Relaxed structures: I41/a BaWO4(001) on I4/mmm Rb2HgO2(001)

1 cell of BaWO4(001) on 2 of Rb2HgO2(001), with [010] along [1-10]; the film is strained by +3.0% and +3.0% in the plane and −4.0% along its normal. The learned potential PET-MAD placed the film on the substrate, for up to three pairs of terminations. DFT then relaxed up to 6 Å on each side of the interface, with the rest of the substrate held and the rest of the film rigid, and the same atoms of each slab alone.

The interface (6 Ba, 6 Hg, 36 O, 12 Rb and 6 W atoms), relaxed in r2SCAN+rVV10:
66
Lattice="4.0872 4.0872 0 -4.0872 4.0872 0 0 0 51.2" pbc="T T F"
Rb -2.037 2.052 6.587
Rb 2.05 2.052 6.587
O 0.009 0.011 7.088
O 0.009 4.098 7.088
Hg 0.004 0.006 9.058
Hg 0.004 4.093 9.058
O 0 0 11.026
O 0 4.087 11.026
Rb -2.044 2.044 11.429
Rb 2.044 2.044 11.429
Rb 0 0 13.787
Rb 0 4.087 13.787
O -2.044 2.044 14.19
O 2.044 2.044 14.19
Hg -2.044 2.044 16.174
Hg 2.044 2.044 16.174
O -2.044 2.044 18.158
O 2.044 2.044 18.158
Rb 0 0 18.56
Rb 0 4.087 18.56
Rb -2.044 2.044 20.919
Rb 2.044 2.044 20.919
O 0.001 4.088 21.115
O -0.001 0.001 21.704
Hg -0.003 4.087 23.081
Hg 4.084 4.088 23.672
O -0.007 4.085 25.013
Rb 2.038 2.043 25.578
O 4.081 4.087 25.684
Rb 2.036 6.129 25.734
O 1.415 3.841 27.677
O -1.427 4.333 27.677
Ba 4.081 4.089 28.4
W -0.006 4.088 28.698
O -0.323 2.538 29.568
O 0.311 5.638 29.567
O 2.353 3.501 30.54
O -2.365 4.676 30.54
W 2.037 2.045 31.534
Ba 2.037 6.133 31.563
O 0.582 2.378 32.527
O -0.597 5.8 32.529
O -2.641 3.755 33.564
O 2.625 4.422 33.561
Ba -0.006 4.088 34.551
W 4.078 4.086 34.553
O 0.322 1.454 35.544
O -0.341 6.716 35.542
O -1.718 3.499 36.572
O 1.706 4.673 36.575
Ba 2.035 2.043 37.565
W 2.037 6.13 37.563
O -0.597 1.712 38.555
O 0.582 6.465 38.553
O 1.447 3.755 39.589
O -1.462 4.422 39.587
W -0.009 4.085 40.577
Ba 4.08 4.088 40.577
O -0.373 2.632 41.555
O 0.35 5.537 41.558
O 2.359 3.562 42.657
O -2.382 4.606 42.666
W 2.03 2.044 43.594
Ba 2.03 6.129 43.627
O 0.585 2.31 44.575
O -0.614 5.877 44.582

The strained slab of I41/a BaWO4(001) alone (6 Ba, 24 O and 6 W atoms), relaxed in r2SCAN+rVV10:
36
Lattice="4.0872 4.0872 0 -4.0872 4.0872 0 0 0 30.24" pbc="T T F"
O 1.418 3.848 6.675
O -1.436 4.344 6.675
Ba 4.079 4.094 7.586
W -0.009 4.095 7.681
O -0.319 2.56 8.599
O 0.301 5.627 8.602
O 2.38 3.508 9.616
O -2.395 4.68 9.617
Ba -2.051 2.051 10.609
W 2.037 2.05 10.601
O 0.582 2.384 11.589
O -0.597 5.805 11.592
O -2.641 3.76 12.626
O 2.625 4.428 12.624
Ba -0.007 4.093 13.614
W 4.078 4.091 13.616
O 0.322 1.459 14.606
O -0.341 6.721 14.604
O -1.718 3.504 15.635
O 1.706 4.678 15.637
Ba 2.035 2.049 16.627
W 2.037 6.136 16.625
O -0.597 1.718 17.617
O 0.582 6.471 17.615
O -1.462 4.428 18.65
O 1.446 3.76 18.652
W -0.009 4.09 19.639
Ba 4.08 4.094 19.639
O -0.373 2.637 20.618
O 0.35 5.542 20.621
O 2.359 3.568 21.719
O -2.382 4.612 21.728
W 2.03 2.049 22.656
Ba 2.03 6.135 22.689
O 0.584 2.315 23.637
O -0.615 5.882 23.644
